Relaxed structures from a DFT study of gaseous GaMe2(CH2SiMe3); name: dimethyl(trimethylsilylmethyl)gallium

They can include metastable forms and fragments. An ion may have rearranged or come apart. Learned potentials proposed many of the starting structures.

The neutral form of GaMe2(CH2SiMe3) (6 C, 1 Ga, 17 H and 1 Si atoms, singlet), relaxed in ωB97X-D3(BJ):
25
pbc="F F F"
Ga -1.718 0.312 0.469
C -2.178 2.223 0.312
H -2.335 2.498 -0.745
H -3.125 2.438 0.836
H -1.4 2.882 0.727
C -2.893 -1.035 -0.363
H -2.535 -2.065 -0.209
H -3.918 -0.962 0.037
H -2.967 -0.858 -1.45
C 1.436 1.344 -0.758
Si 1.294 -0.32 0.102
C 0.859 -1.623 -1.178
C 2.944 -0.75 0.882
C -0.066 -0.233 1.373
H 0.513 1.603 -1.305
H 2.263 1.347 -1.486
H 1.623 2.15 -0.03
H 0.718 -2.609 -0.706
H 1.657 -1.721 -1.932
H -0.074 -1.376 -1.712
H 3.235 0.005 1.63
H 2.896 -1.726 1.391
H 3.744 -0.802 0.125
H -0.183 -1.223 1.843
H 0.212 0.501 2.148

The cation of GaMe2(CH2SiMe3) (6 C, 1 Ga, 17 H and 1 Si atoms, charge +1, doublet), relaxed in ωB97X-D3(BJ):
25
pbc="F F F"
Ga -0.758 -1.283 0.824
C -2.253 -1.886 -0.243
H -2.015 -2.863 -0.691
H -3.136 -2.007 0.403
H -2.495 -1.173 -1.043
C 0.479 -1.654 2.264
H 1.319 -0.947 2.271
H -0.051 -1.582 3.227
H 0.87 -2.678 2.161
C -0.216 2.031 -1.877
Si 0.45 0.985 -0.496
C 0.797 -0.747 -1.184
C 1.968 1.642 0.339
C -0.937 0.942 0.822
H -1.132 1.6 -2.308
H 0.537 2.106 -2.678
H -0.442 3.05 -1.529
H 1.165 -1.533 -0.498
H 1.668 -0.58 -1.843
H 0.001 -1.148 -1.827
H 1.785 2.644 0.757
H 2.313 0.988 1.154
H 2.788 1.729 -0.392
H -0.722 1.253 1.853
H -1.983 1.112 0.533

The anion of GaMe2(CH2SiMe3) (6 C, 1 Ga, 17 H and 1 Si atoms, charge -1, doublet), relaxed in ωB97X-D3(BJ):
25
pbc="F F F"
Ga -2.001 0.179 0.922
C -2.12 2.205 0.765
H -1.532 2.571 -0.099
H -3.164 2.534 0.622
H -1.733 2.703 1.671
C -2.573 -0.7 -0.825
H -2.512 -1.801 -0.783
H -3.621 -0.433 -1.051
H -1.953 -0.356 -1.675
C 0.997 1.093 -0.996
Si 1.119 -0.401 0.147
C 0.894 -1.955 -0.898
C 2.919 -0.441 0.752
C -0.103 -0.338 1.517
H 0.017 1.124 -1.495
H 1.784 1.068 -1.77
H 1.106 2.03 -0.424
H 1.023 -2.858 -0.278
H 1.633 -1.996 -1.717
H -0.115 -1.988 -1.336
H 3.152 0.464 1.339
H 3.09 -1.314 1.404
H 3.634 -0.496 -0.088
H -0.132 -1.314 2.031
H 0.192 0.419 2.266

The neutral form of GaMe(CH2SiMe3) (5 C, 1 Ga, 14 H and 1 Si atoms, doublet), relaxed in ωB97X-D3(BJ):
21
pbc="F F F"
Ga -0.509 -0.405 -2.41
C -1.507 1.323 -2.451
H -0.806 2.166 -2.338
H -2.09 1.459 -3.373
H -2.207 1.347 -1.599
C 1.686 -1.083 1.815
Si 0.448 -0.377 0.597
C 0.201 1.447 0.951
C -1.192 -1.272 0.812
C 1.029 -0.603 -1.165
H 2.664 -0.584 1.717
H 1.342 -0.951 2.854
H 1.84 -2.16 1.644
H 1.146 2.001 0.836
H -0.155 1.601 1.982
H -0.538 1.896 0.269
H -1.554 -1.204 1.851
H -1.097 -2.34 0.557
H -1.977 -0.841 0.167
H 1.775 0.172 -1.419
H 1.501 -1.589 -1.296

The cation of GaMe(CH2SiMe3) (5 C, 1 Ga, 14 H and 1 Si atoms, charge +1, singlet), relaxed in ωB97X-D3(BJ):
21
pbc="F F F"
Ga -0.362 0.43 -1.983
C -1.668 1.541 -2.825
H -1.371 2.598 -2.734
H -1.759 1.282 -3.891
H -2.644 1.4 -2.334
C 1.921 -1.07 1.808
Si 0.489 -0.463 0.803
C 0.18 1.377 1.011
C -1.09 -1.408 1.101
C 0.891 -0.648 -1.067
H 2.838 -0.5 1.591
H 1.705 -0.965 2.883
H 2.123 -2.134 1.609
H 1.055 1.979 0.712
H -0.044 1.63 2.06
H -0.697 1.731 0.432
H -1.415 -1.303 2.149
H -0.964 -2.483 0.899
H -1.923 -1.043 0.473
H 1.901 -0.257 -1.284
H 0.834 -1.692 -1.415

The anion of GaMe(CH2SiMe3) (5 C, 1 Ga, 14 H and 1 Si atoms, charge -1, singlet), relaxed in ωB97X-D3(BJ):
21
pbc="F F F"
Ga 0.205 -1.233 2.238
C -1.755 -0.686 2.71
H -1.886 -0.309 3.74
H -2.165 0.062 2.004
H -2.373 -1.602 2.605
C -0.141 0.282 -2.487
Si 0.431 0.067 -0.688
C 2.317 0.083 -0.73
C -0.13 1.629 0.214
C -0.177 -1.438 0.155
H -1.242 0.327 -2.542
H 0.261 1.208 -2.937
H 0.189 -0.571 -3.104
H 2.709 1.009 -1.185
H 2.713 -0.003 0.295
H 2.7 -0.774 -1.309
H 0.236 1.629 1.254
H 0.245 2.54 -0.284
H -1.23 1.685 0.255
H 0.359 -2.326 -0.224
H -1.265 -1.579 0.02
